Relaxed structures from a DFT study of a neutral Ge atom on Si's site in clean Si(001)-2×1, strained by +3.0% in its plane

They can include metastable forms and reference structures, such as a clean host or a free molecule. Learned potentials proposed many of the starting structures, and made any amorphous part.

A slab (GeH32Si223), relaxed in r2SCAN+rVV10 with the first 64 atoms held:
256
Lattice="15.836 0 0 0 15.836 0 0 0 30" pbc="T T F"
H 1.154 1.98 6
H 2.805 1.98 6
H 5.113 1.98 6
H 6.764 1.98 6
H 9.072 1.98 6
H 10.723 1.98 6
H 13.031 1.98 6
H 14.682 1.98 6
H 1.154 5.939 6
H 2.805 5.939 6
H 5.113 5.939 6
H 6.764 5.939 6
H 9.072 5.939 6
H 10.723 5.939 6
H 13.031 5.939 6
H 14.682 5.939 6
H 1.154 9.898 6
H 2.805 9.898 6
H 5.113 9.898 6
H 6.764 9.898 6
H 9.072 9.898 6
H 10.723 9.898 6
H 13.031 9.898 6
H 14.682 9.898 6
H 1.154 13.857 6
H 2.805 13.857 6
H 5.113 13.857 6
H 6.764 13.857 6
H 9.072 13.857 6
H 10.723 13.857 6
H 13.031 13.857 6
H 14.682 13.857 6
Si 0 1.98 6.942
Si 3.959 1.98 6.942
Si 7.918 1.98 6.942
Si 11.877 1.98 6.942
Si 0 5.939 6.942
Si 3.959 5.939 6.942
Si 7.918 5.939 6.942
Si 11.877 5.939 6.942
Si 0 9.898 6.942
Si 3.959 9.898 6.942
Si 7.918 9.898 6.942
Si 11.877 9.898 6.942
Si 0 13.857 6.942
Si 3.959 13.857 6.942
Si 7.918 13.857 6.942
Si 11.877 13.857 6.942
Si 0 0 8.273
Si 3.959 0 8.273
Si 7.918 0 8.273
Si 11.877 0 8.273
Si 0 3.959 8.273
Si 3.959 3.959 8.273
Si 7.918 3.959 8.273
Si 11.877 3.959 8.273
Si 0 7.918 8.273
Si 3.959 7.918 8.273
Si 7.918 7.918 8.273
Si 11.877 7.918 8.273
Si 0 11.877 8.273
Si 3.959 11.877 8.273
Si 7.918 11.877 8.273
Si 11.877 11.877 8.273
Si 1.98 0 9.597
Si 5.939 0 9.605
Si 9.898 0 9.597
Si 13.857 0 9.605
Si 1.979 3.959 9.597
Si 5.938 3.959 9.605
Si 9.897 3.959 9.597
Si 13.856 3.959 9.605
Si 1.98 7.918 9.597
Si 5.939 7.918 9.605
Si 9.898 7.918 9.597
Si 13.857 7.918 9.605
Si 1.979 11.877 9.597
Si 5.938 11.877 9.605
Si 9.897 11.877 9.597
Si 13.856 11.877 9.605
Si 1.98 1.979 10.922
Si 5.939 1.98 10.936
Si 9.897 1.98 10.921
Si 13.856 1.98 10.936
Si 1.98 5.938 10.921
Si 5.939 5.939 10.936
Si 9.898 5.939 10.921
Si 13.856 5.939 10.936
Si 1.98 9.898 10.921
Si 5.939 9.897 10.936
Si 9.898 9.897 10.921
Si 13.856 9.897 10.936
Si 1.98 13.857 10.922
Si 5.939 13.856 10.936
Si 9.897 13.856 10.921
Si 13.856 13.856 10.936
Si 0.008 1.979 12.257
Si 3.951 1.98 12.257
Si 7.927 1.979 12.257
Si 11.868 1.98 12.257
Si 0.009 5.938 12.256
Si 3.95 5.939 12.256
Si 7.927 5.939 12.256
Si 11.868 5.939 12.256
Si 0.009 9.897 12.256
Si 3.95 9.898 12.256
Si 7.927 9.897 12.256
Si 11.868 9.898 12.256
Si 0.008 13.856 12.257
Si 3.951 13.857 12.257
Si 7.927 13.856 12.257
Si 11.868 13.857 12.257
Si 0.008 0 13.585
Si 3.944 0 13.585
Si 7.927 0 13.585
Si 11.861 0 13.584
Si 0.015 3.959 13.584
Si 3.951 3.96 13.585
Si 7.934 3.959 13.584
Si 11.868 3.96 13.585
Si 0.008 7.918 13.585
Si 3.944 7.918 13.584
Si 7.927 7.918 13.585
Si 11.861 7.918 13.584
Si 0.015 11.876 13.584
Si 3.951 11.877 13.585
Si 7.934 11.876 13.584
Si 11.868 11.877 13.585
Si 1.975 0 14.939
Si 5.934 0 14.886
Si 9.893 0 14.941
Si 13.85 0 14.886
Si 1.984 3.959 14.94
Si 5.944 3.96 14.885
Si 9.902 3.959 14.941
Si 13.862 3.959 14.885
Si 1.976 7.918 14.94
Si 5.933 7.918 14.885
Si 9.893 7.918 14.941
Si 13.851 7.918 14.885
Si 1.984 11.877 14.94
Si 5.944 11.876 14.885
Si 9.902 11.876 14.941
Si 13.861 11.877 14.885
Si 5.939 1.98 16.202
Si 13.856 1.98 16.202
Si 5.939 5.939 16.202
Si 13.857 5.939 16.201
Si 5.939 9.897 16.202
Si 13.857 9.897 16.201
Si 5.939 13.856 16.201
Si 13.856 13.856 16.201
Si 1.979 1.979 16.279
Si 9.897 1.98 16.281
Si 1.98 5.939 16.281
Si 9.898 5.939 16.282
Si 1.98 9.897 16.281
Si 9.898 9.897 16.282
Si 1.979 13.857 16.28
Si 9.897 13.856 16.281
Si 4.001 1.979 17.567
Si 7.876 1.98 17.57
Si 11.919 1.981 17.571
Si 15.793 1.979 17.568
Si 4.002 5.938 17.569
Si 7.875 5.94 17.57
Si 11.92 5.938 17.57
Si 15.794 5.94 17.569
Si 4.002 9.897 17.57
Si 7.876 9.896 17.571
Si 11.92 9.897 17.57
Si 15.793 9.897 17.569
Si 4.001 13.856 17.567
Si 7.876 13.856 17.57
Si 11.919 13.854 17.57
Si 15.793 13.857 17.568
Si 4.041 0 18.892
Si 7.885 0 18.898
Si 11.959 -0.001 18.894
Si 15.804 0 18.898
Si 3.99 3.958 18.896
Si 7.836 3.962 18.897
Si 11.909 3.961 18.901
Si 15.753 3.959 18.893
Si 4.043 7.918 18.896
Si 7.887 7.918 18.903
Si 11.961 7.917 18.896
Si 15.804 7.919 18.899
Si 3.99 11.878 18.897
Si 7.836 11.875 18.897
Si 11.909 11.875 18.901
Si 15.753 11.878 18.893
Si 2.015 -0.001 20.094
Si 9.931 0 20.093
Si 1.944 3.958 20.094
Si 9.863 3.964 20.1
Si 2.015 7.919 20.096
Si 9.935 7.917 20.098
Si 1.943 11.878 20.095
Si 9.863 11.872 20.1
Si 5.966 0 20.348
Si 13.886 0 20.349
Si 5.907 3.957 20.348
Si 13.829 3.959 20.35
Si 5.907 11.878 20.349
Si 13.829 11.876 20.35
Si 5.969 7.918 20.354
Si 13.887 7.918 20.353
Si 1.98 1.979 21.385
Si 9.897 1.979 21.385
Si 1.979 5.938 21.385
Si 9.903 5.941 21.397
Si 1.978 9.898 21.386
Si 9.904 9.894 21.396
Si 1.979 13.857 21.387
Si 9.898 13.857 21.385
Si 5.936 1.978 21.729
Si 13.858 1.98 21.728
Si 5.934 5.935 21.731
Si 13.857 5.937 21.732
Si 5.935 9.901 21.731
Si 13.856 9.899 21.732
Si 5.937 13.857 21.729
Si 13.857 13.856 21.729
Si 3.824 1.879 22.916
Si 11.743 1.886 22.91
Si 0.135 2.079 22.915
Si 8.05 2.073 22.913
Si 0.135 5.836 22.915
Si 8.046 5.81 22.911
Si 3.822 6.037 22.915
Si 11.752 6.052 22.933
Si 3.822 9.801 22.916
Si 11.751 9.786 22.932
Si 0.133 9.998 22.917
Si 8.047 10.024 22.91
Si 0.133 13.757 22.918
Si 8.051 13.761 22.912
Si 3.825 13.957 22.917
Si 11.743 13.952 22.911
Si 8.929 0 23.619
Si 2.943 3.957 23.624
Si 10.869 3.971 23.622
Si 1.01 7.918 23.623
Si 2.944 11.88 23.625
Si 10.869 11.867 23.621
Si 1.013 15.834 23.624
Ge 8.924 7.916 23.713
Si 3.233 0 24.275
Si 11.15 0.001 24.263
Si 8.646 3.947 24.271
Si 0.723 3.957 24.28
Si 3.23 7.919 24.269
Si 0.724 11.877 24.276
Si 8.647 11.887 24.269
Si 11.234 7.919 24.354

A slab (GeH32Si223), relaxed in r2SCAN+rVV10 with the first 64 atoms held:
256
Lattice="15.836 0 0 0 15.836 0 0 0 30" pbc="T T F"
H 1.154 1.98 6
H 2.805 1.98 6
H 5.113 1.98 6
H 6.764 1.98 6
H 9.072 1.98 6
H 10.723 1.98 6
H 13.031 1.98 6
H 14.682 1.98 6
H 1.154 5.939 6
H 2.805 5.939 6
H 5.113 5.939 6
H 6.764 5.939 6
H 9.072 5.939 6
H 10.723 5.939 6
H 13.031 5.939 6
H 14.682 5.939 6
H 1.154 9.898 6
H 2.805 9.898 6
H 5.113 9.898 6
H 6.764 9.898 6
H 9.072 9.898 6
H 10.723 9.898 6
H 13.031 9.898 6
H 14.682 9.898 6
H 1.154 13.857 6
H 2.805 13.857 6
H 5.113 13.857 6
H 6.764 13.857 6
H 9.072 13.857 6
H 10.723 13.857 6
H 13.031 13.857 6
H 14.682 13.857 6
Si 0 1.98 6.942
Si 3.959 1.98 6.942
Si 7.918 1.98 6.942
Si 11.877 1.98 6.942
Si 0 5.939 6.942
Si 3.959 5.939 6.942
Si 7.918 5.939 6.942
Si 11.877 5.939 6.942
Si 0 9.898 6.942
Si 3.959 9.898 6.942
Si 7.918 9.898 6.942
Si 11.877 9.898 6.942
Si 0 13.857 6.942
Si 3.959 13.857 6.942
Si 7.918 13.857 6.942
Si 11.877 13.857 6.942
Si 0 0 8.273
Si 3.959 0 8.273
Si 7.918 0 8.273
Si 11.877 0 8.273
Si 0 3.959 8.273
Si 3.959 3.959 8.273
Si 7.918 3.959 8.273
Si 11.877 3.959 8.273
Si 0 7.918 8.273
Si 3.959 7.918 8.273
Si 7.918 7.918 8.273
Si 11.877 7.918 8.273
Si 0 11.877 8.273
Si 3.959 11.877 8.273
Si 7.918 11.877 8.273
Si 11.877 11.877 8.273
Si 1.979 0 9.597
Si 5.939 0 9.605
Si 9.897 0 9.597
Si 13.856 0 9.605
Si 1.98 3.958 9.597
Si 5.939 3.959 9.605
Si 9.898 3.959 9.597
Si 13.857 3.959 9.605
Si 1.979 7.918 9.597
Si 5.938 7.918 9.605
Si 9.897 7.918 9.597
Si 13.856 7.918 9.605
Si 1.98 11.878 9.597
Si 5.939 11.877 9.605
Si 9.898 11.877 9.597
Si 13.857 11.877 9.605
Si 1.979 1.979 10.923
Si 5.939 1.979 10.936
Si 9.898 1.979 10.921
Si 13.856 1.979 10.936
Si 1.98 5.938 10.921
Si 5.939 5.938 10.935
Si 9.898 5.938 10.921
Si 13.856 5.938 10.935
Si 1.98 9.898 10.921
Si 5.939 9.898 10.935
Si 9.897 9.898 10.921
Si 13.856 9.898 10.935
Si 1.979 13.857 10.922
Si 5.939 13.857 10.936
Si 9.898 13.857 10.921
Si 13.856 13.857 10.936
Si 0.008 1.979 12.257
Si 3.951 1.979 12.257
Si 7.927 1.979 12.257
Si 11.868 1.979 12.257
Si 0.008 5.938 12.256
Si 3.951 5.938 12.256
Si 7.927 5.938 12.256
Si 11.868 5.939 12.256
Si 0.008 9.898 12.256
Si 3.951 9.898 12.256
Si 7.927 9.898 12.256
Si 11.868 9.898 12.256
Si 0.008 13.856 12.257
Si 3.951 13.858 12.257
Si 7.927 13.856 12.257
Si 11.868 13.857 12.257
Si 0.013 0 13.586
Si 3.953 0 13.588
Si 7.934 0 13.585
Si 11.868 0 13.586
Si 0.008 3.959 13.585
Si 3.944 3.958 13.584
Si 7.927 3.959 13.585
Si 11.861 3.959 13.584
Si 0.015 7.918 13.583
Si 3.951 7.918 13.584
Si 7.934 7.918 13.583
Si 11.868 7.918 13.584
Si 0.008 11.877 13.585
Si 3.944 11.878 13.584
Si 7.927 11.877 13.585
Si 11.861 11.877 13.584
Si 1.983 0 14.939
Si 5.947 0 14.89
Si 9.902 0 14.942
Si 13.859 0 14.889
Si 1.976 3.959 14.939
Si 5.934 3.958 14.885
Si 9.894 3.959 14.941
Si 13.85 3.96 14.885
Si 1.984 7.918 14.938
Si 5.944 7.918 14.884
Si 9.902 7.918 14.94
Si 13.861 7.918 14.884
Si 1.976 11.878 14.939
Si 5.934 11.878 14.885
Si 9.894 11.877 14.941
Si 13.85 11.876 14.885
Si 5.942 1.981 16.205
Si 13.854 1.982 16.204
Si 5.938 5.938 16.2
Si 13.855 5.94 16.201
Si 5.938 9.898 16.199
Si 13.856 9.896 16.201
Si 5.942 13.855 16.206
Si 13.855 13.854 16.204
Si 1.979 1.979 16.279
Si 9.898 1.98 16.283
Si 1.98 5.939 16.278
Si 9.897 5.939 16.281
Si 1.98 9.897 16.278
Si 9.897 9.897 16.281
Si 1.98 13.857 16.279
Si 9.898 13.856 16.283
Si 4.002 1.978 17.567
Si 7.88 1.984 17.576
Si 11.918 1.981 17.574
Si 15.793 1.98 17.568
Si 4.001 5.939 17.567
Si 7.874 5.939 17.567
Si 11.919 5.94 17.57
Si 15.794 5.938 17.565
Si 4.001 9.896 17.567
Si 7.874 9.898 17.567
Si 11.919 9.895 17.57
Si 15.795 9.899 17.565
Si 4.001 13.857 17.567
Si 7.88 13.853 17.576
Si 11.918 13.854 17.574
Si 15.794 13.856 17.568
Si 3.991 0 18.897
Si 7.841 0 18.898
Si 11.91 0 18.899
Si 15.753 0 18.894
Si 4.04 3.959 18.89
Si 7.889 3.967 18.906
Si 11.956 3.965 18.9
Si 15.805 3.96 18.896
Si 3.991 7.918 18.898
Si 7.829 7.918 18.891
Si 11.907 7.918 18.903
Si 15.756 7.918 18.888
Si 4.04 11.877 18.89
Si 7.889 11.869 18.906
Si 11.957 11.871 18.9
Si 15.806 11.876 18.896
Si 1.945 0 20.095
Si 9.868 0 20.101
Si 2.015 3.959 20.093
Si 9.934 3.981 20.113
Si 1.944 7.918 20.093
Si 9.854 7.919 20.092
Si 2.015 11.877 20.094
Si 9.934 11.855 20.113
Si 5.911 0 20.347
Si 5.963 3.963 20.346
Si 13.888 3.961 20.347
Si 13.833 7.918 20.343
Si 5.963 11.874 20.346
Si 13.889 11.876 20.347
Si 13.828 0 20.35
Si 5.907 7.918 20.352
Si 1.98 1.98 21.386
Si 9.904 1.985 21.389
Si 1.981 5.939 21.385
Si 9.884 5.96 21.409
Si 1.981 9.897 21.385
Si 9.884 9.876 21.41
Si 1.98 13.856 21.385
Si 9.904 13.851 21.389
Si 5.934 1.982 21.723
Si 13.86 1.983 21.728
Si 5.938 5.936 21.729
Si 13.865 5.942 21.723
Si 5.939 9.9 21.73
Si 13.865 9.894 21.723
Si 5.935 13.854 21.723
Si 13.859 13.853 21.727
Si 0.134 1.881 22.915
Si 8.049 1.897 22.9
Si 3.826 2.08 22.915
Si 11.749 2.093 22.912
Si 3.826 5.84 22.913
Si 11.76 5.87 22.918
Si 0.137 6.036 22.914
Si 8.032 6.049 22.944
Si 0.136 9.797 22.914
Si 8.032 9.787 22.945
Si 3.827 9.996 22.913
Si 11.761 9.969 22.92
Si 11.749 13.743 22.913
Si 3.826 13.758 22.914
Si 8.049 13.936 22.9
Si 0.134 13.954 22.914
Si 2.948 0.001 23.624
Si 10.895 0 23.613
Si 1.013 3.958 23.627
Si 8.923 3.984 23.608
Si 2.95 7.918 23.626
Si 1.012 11.877 23.625
Si 8.925 11.851 23.61
Si 10.882 7.919 23.674
Si 8.677 -0.001 24.193
Si 0.726 -0.001 24.27
Si 3.235 3.96 24.272
Si 11.146 3.979 24.256
Si 0.728 7.917 24.27
Si 3.233 11.876 24.268
Si 11.148 11.858 24.261
Ge 8.568 7.917 24.497

A slab (GeH32Si223), relaxed in r2SCAN+rVV10 with the first 64 atoms held:
256
Lattice="15.836 0 0 0 15.836 0 0 0 30" pbc="T T F"
H 1.154 1.98 6
H 2.805 1.98 6
H 5.113 1.98 6
H 6.764 1.98 6
H 9.072 1.98 6
H 10.723 1.98 6
H 13.031 1.98 6
H 14.682 1.98 6
H 1.154 5.939 6
H 2.805 5.939 6
H 5.113 5.939 6
H 6.764 5.939 6
H 9.072 5.939 6
H 10.723 5.939 6
H 13.031 5.939 6
H 14.682 5.939 6
H 1.154 9.898 6
H 2.805 9.898 6
H 5.113 9.898 6
H 6.764 9.898 6
H 9.072 9.898 6
H 10.723 9.898 6
H 13.031 9.898 6
H 14.682 9.898 6
H 1.154 13.857 6
H 2.805 13.857 6
H 5.113 13.857 6
H 6.764 13.857 6
H 9.072 13.857 6
H 10.723 13.857 6
H 13.031 13.857 6
H 14.682 13.857 6
Si 0 1.98 6.942
Si 3.959 1.98 6.942
Si 7.918 1.98 6.942
Si 11.877 1.98 6.942
Si 0 5.939 6.942
Si 3.959 5.939 6.942
Si 7.918 5.939 6.942
Si 11.877 5.939 6.942
Si 0 9.898 6.942
Si 3.959 9.898 6.942
Si 7.918 9.898 6.942
Si 11.877 9.898 6.942
Si 0 13.857 6.942
Si 3.959 13.857 6.942
Si 7.918 13.857 6.942
Si 11.877 13.857 6.942
Si 0 0 8.273
Si 3.959 0 8.273
Si 7.918 0 8.273
Si 11.877 0 8.273
Si 0 3.959 8.273
Si 3.959 3.959 8.273
Si 7.918 3.959 8.273
Si 11.877 3.959 8.273
Si 0 7.918 8.273
Si 3.959 7.918 8.273
Si 7.918 7.918 8.273
Si 11.877 7.918 8.273
Si 0 11.877 8.273
Si 3.959 11.877 8.273
Si 7.918 11.877 8.273
Si 11.877 11.877 8.273
Si 1.98 0 9.597
Si 5.939 0 9.605
Si 9.898 0 9.597
Si 13.857 0 9.605
Si 1.979 3.959 9.597
Si 5.938 3.959 9.605
Si 9.897 3.959 9.597
Si 13.856 3.959 9.605
Si 1.98 7.918 9.597
Si 5.939 7.918 9.605
Si 9.898 7.918 9.597
Si 13.857 7.918 9.605
Si 1.979 11.877 9.597
Si 5.938 11.877 9.605
Si 9.897 11.877 9.597
Si 13.856 11.877 9.605
Si 1.98 1.979 10.921
Si 5.939 1.98 10.936
Si 9.897 1.98 10.921
Si 13.856 1.979 10.936
Si 1.98 5.939 10.921
Si 5.939 5.939 10.936
Si 9.897 5.939 10.921
Si 13.856 5.939 10.936
Si 1.98 9.897 10.922
Si 5.939 9.897 10.936
Si 9.897 9.897 10.921
Si 13.856 9.897 10.936
Si 1.98 13.857 10.921
Si 5.939 13.857 10.936
Si 9.897 13.857 10.921
Si 13.856 13.857 10.936
Si 0.009 1.979 12.256
Si 3.951 1.98 12.257
Si 7.927 1.979 12.257
Si 11.868 1.98 12.257
Si 0.009 5.938 12.256
Si 3.951 5.939 12.257
Si 7.927 5.938 12.257
Si 11.868 5.939 12.257
Si 0.009 9.897 12.256
Si 3.951 9.898 12.257
Si 7.927 9.897 12.257
Si 11.868 9.898 12.257
Si 0.009 13.857 12.256
Si 3.951 13.857 12.257
Si 7.927 13.856 12.257
Si 11.868 13.857 12.257
Si 0.008 -0.001 13.585
Si 3.944 0 13.585
Si 7.926 0 13.586
Si 11.861 0 13.585
Si 0.016 3.959 13.584
Si 3.951 3.959 13.585
Si 7.934 3.959 13.585
Si 11.868 3.959 13.585
Si 0.008 7.918 13.585
Si 3.944 7.918 13.585
Si 7.926 7.918 13.586
Si 11.861 7.918 13.585
Si 0.016 11.877 13.583
Si 3.951 11.877 13.586
Si 7.934 11.877 13.585
Si 11.868 11.877 13.585
Si 1.976 0 14.94
Si 5.934 0 14.887
Si 9.893 0 14.941
Si 13.851 0 14.885
Si 1.983 3.959 14.94
Si 5.944 3.959 14.886
Si 9.901 3.959 14.941
Si 13.862 3.959 14.885
Si 1.975 7.918 14.94
Si 5.933 7.918 14.886
Si 9.893 7.918 14.941
Si 13.851 7.918 14.885
Si 1.983 11.877 14.94
Si 5.944 11.877 14.886
Si 9.901 11.877 14.941
Si 13.862 11.877 14.884
Si 5.939 1.98 16.203
Si 13.857 1.979 16.201
Si 5.939 5.938 16.203
Si 13.856 5.938 16.201
Si 5.939 9.897 16.203
Si 13.856 9.898 16.2
Si 5.94 13.857 16.203
Si 13.857 13.856 16.201
Si 1.979 1.979 16.279
Si 9.897 1.98 16.282
Si 1.979 5.938 16.281
Si 9.897 5.938 16.282
Si 1.978 9.898 16.279
Si 9.897 9.897 16.282
Si 1.981 13.856 16.281
Si 9.897 13.857 16.282
Si 4 1.978 17.568
Si 7.876 1.981 17.572
Si 11.92 1.98 17.569
Si 15.793 1.979 17.568
Si 4.001 5.937 17.57
Si 7.875 5.94 17.571
Si 11.92 5.937 17.57
Si 15.793 5.939 17.569
Si 4 9.899 17.568
Si 7.875 9.896 17.572
Si 11.92 9.898 17.568
Si 15.793 9.897 17.568
Si 4.003 13.856 17.57
Si 7.876 13.858 17.572
Si 11.92 13.855 17.569
Si 15.795 13.857 17.568
Si 4.043 0 18.895
Si 7.887 0.002 18.902
Si 11.961 0 18.893
Si 15.806 0 18.898
Si 3.988 3.956 18.898
Si 7.835 3.961 18.899
Si 11.909 3.958 18.9
Si 15.752 3.958 18.893
Si 4.037 7.92 18.892
Si 7.885 7.917 18.903
Si 11.96 7.919 18.894
Si 15.802 7.918 18.898
Si 3.992 11.877 18.9
Si 7.836 11.877 18.897
Si 11.91 11.877 18.899
Si 15.755 11.877 18.893
Si 2.016 0 20.096
Si 9.936 0.002 20.096
Si 1.942 3.958 20.096
Si 9.864 3.96 20.101
Si 2.011 7.918 20.096
Si 9.934 7.918 20.098
Si 1.945 11.877 20.096
Si 9.864 11.876 20.097
Si 13.888 -0.001 20.347
Si 5.961 7.922 20.348
Si 13.83 11.877 20.348
Si 5.968 0.003 20.353
Si 5.904 3.956 20.35
Si 13.828 3.958 20.351
Si 13.884 7.918 20.351
Si 5.911 11.876 20.353
Si 1.98 1.979 21.389
Si 9.902 1.98 21.393
Si 1.968 5.938 21.386
Si 9.914 5.94 21.387
Si 1.979 9.897 21.388
Si 9.902 9.897 21.393
Si 1.981 13.856 21.388
Si 9.901 13.857 21.387
Si 5.942 1.98 21.737
Si 13.86 1.976 21.727
Si 5.898 5.941 21.716
Si 13.853 5.937 21.733
Si 5.939 9.897 21.735
Si 13.858 9.899 21.728
Si 5.939 13.858 21.731
Si 13.859 13.856 21.728
Si 3.827 1.883 22.919
Si 11.755 1.878 22.918
Si 0.132 2.073 22.916
Si 8.058 2.071 22.925
Si 0.126 5.841 22.917
Si 3.807 6.038 22.916
Si 11.746 6.034 22.923
Si 3.825 9.801 22.918
Si 11.751 9.798 22.919
Si 0.132 9.994 22.915
Si 8.054 10.002 22.921
Si 0.133 13.759 22.915
Si 8.053 13.762 22.915
Si 3.827 13.955 22.918
Si 11.748 13.953 22.915
Ge 8.024 5.842 22.952
Si 1.011 -0.002 23.631
Si 10.875 3.948 23.637
Si 2.943 3.958 23.632
Si 1.005 7.917 23.631
Si 2.949 11.878 23.631
Si 10.876 11.876 23.632
Si 8.935 15.832 23.63
Si 8.945 7.945 23.663
Si 3.233 0.001 24.27
Si 8.66 3.917 24.327
Si 0.721 3.957 24.264
Si 3.226 7.92 24.271
Si 11.175 7.921 24.287
Si 0.726 11.876 24.266
Si 8.652 11.884 24.263
Si 11.159 15.833 24.272
